Relaxed structures: Ag(111) on ZrO2(110) (polar orthorhombic hafnia structure)

The metal film is strained to fit the substrate, and the learned potential PET-MAD placed it. DFT then relaxed the substrate's upper half and the film's two nearest planes, with the rest of the film rigid.

The substrate's slab alone (48 O and 24 Zr atoms), relaxed in r2SCAN+rVV10:
72
Lattice="0 5.0843 0 -14.6153 0 0 0 0 29.899" pbc="T T F"
O -9.794 1.207 5.5
O -2.486 1.207 5.5
O -14.202 3.432 5.522
O -6.895 3.432 5.522
O -9.684 3.839 5.686
O -2.376 3.839 5.686
Zr -11.385 0.017 5.941
Zr -4.077 0.017 5.941
O -13.302 0.846 6.035
O -5.995 0.846 6.035
Zr -8.015 5.009 5.969
Zr -0.707 5.009 5.969
O -11.787 3.279 6.818
O -4.48 3.279 6.818
Zr -9.81 2.534 7.251
Zr -2.503 2.534 7.251
Zr -13.64 2.565 7.267
Zr -6.332 2.565 7.267
O -8.114 1.271 7.598
O -0.806 1.271 7.598
O -10.989 0.742 7.717
O -3.681 0.742 7.717
O -8.056 3.832 7.718
O -0.748 3.832 7.718
O -13.272 1.263 9.092
O -5.965 1.263 9.092
O -10.411 3.255 9.13
O -3.103 3.255 9.13
O -13.171 3.813 9.201
O -5.863 3.813 9.201
Zr -7.686 0.022 9.422
Zr -0.378 0.022 9.422
Zr -11.505 5.067 9.591
Zr -4.197 5.067 9.591
O -9.514 0.711 10.001
O -2.206 0.711 10.001
O -7.998 3.253 10.467
O -0.691 3.253 10.467
Zr -13.325 2.525 10.867
Zr -6.017 2.525 10.867
Zr -9.836 2.566 11.035
Zr -2.528 2.566 11.035
O -14.42 0.713 11.326
O -7.113 0.713 11.326
O -11.659 1.271 11.256
O -4.351 1.271 11.256
O -11.557 3.806 11.364
O -4.25 3.806 11.364
O -9.466 1.292 12.739
O -2.158 1.292 12.739
O -13.837 3.287 12.742
O -6.529 3.287 12.742
O -9.408 3.815 12.859
O -2.101 3.815 12.859
Zr -11.189 0.025 13.191
Zr -3.882 0.025 13.191
Zr -7.71 5.077 13.206
Zr -0.402 5.077 13.206
O -13.042 0.739 13.638
O -5.734 0.739 13.638
O -11.525 3.392 14.424
O -4.218 3.392 14.424
Zr -9.507 2.47 14.488
Zr -2.199 2.47 14.488
Zr -13.443 2.56 14.518
Zr -6.135 2.56 14.518
O -7.837 1.299 14.771
O -0.53 1.299 14.771
O -10.629 0.894 14.935
O -3.321 0.894 14.935
O -7.727 3.751 14.958
O -0.42 3.751 14.958

The strained film alone (40 Ag atoms), relaxed in r2SCAN+rVV10:
40
Lattice="0 5.0843 0 -14.6153 0 0 0 0 29.899" pbc="T T F"
Ag -14.338 1.697 17.18
Ag -11.415 1.697 17.18
Ag -8.491 1.697 17.18
Ag -5.569 1.697 17.18
Ag -2.645 1.697 17.18
Ag -12.876 4.24 17.18
Ag -9.953 4.24 17.18
Ag -7.03 4.24 17.18
Ag -4.107 4.24 17.18
Ag -1.184 4.24 17.18
Ag -12.875 0.84 19.488
Ag -9.952 0.84 19.488
Ag -7.029 0.84 19.488
Ag -4.106 0.84 19.488
Ag -1.183 0.84 19.488
Ag -14.337 3.382 19.488
Ag -11.414 3.382 19.488
Ag -8.491 3.382 19.488
Ag -5.568 3.382 19.488
Ag -2.645 3.382 19.488
Ag -12.874 2.528 21.799
Ag -9.951 2.528 21.799
Ag -7.028 2.528 21.799
Ag -4.105 2.528 21.799
Ag -1.181 2.528 21.799
Ag -14.335 5.07 21.799
Ag -11.412 5.07 21.799
Ag -8.489 5.07 21.799
Ag -5.566 5.07 21.799
Ag -2.643 5.07 21.799
Ag -14.335 1.681 24.152
Ag -11.412 1.681 24.152
Ag -8.489 1.681 24.152
Ag -5.566 1.681 24.152
Ag -2.643 1.681 24.152
Ag -12.874 4.223 24.152
Ag -9.951 4.223 24.152
Ag -7.028 4.223 24.152
Ag -4.104 4.223 24.152
Ag -1.181 4.223 24.152
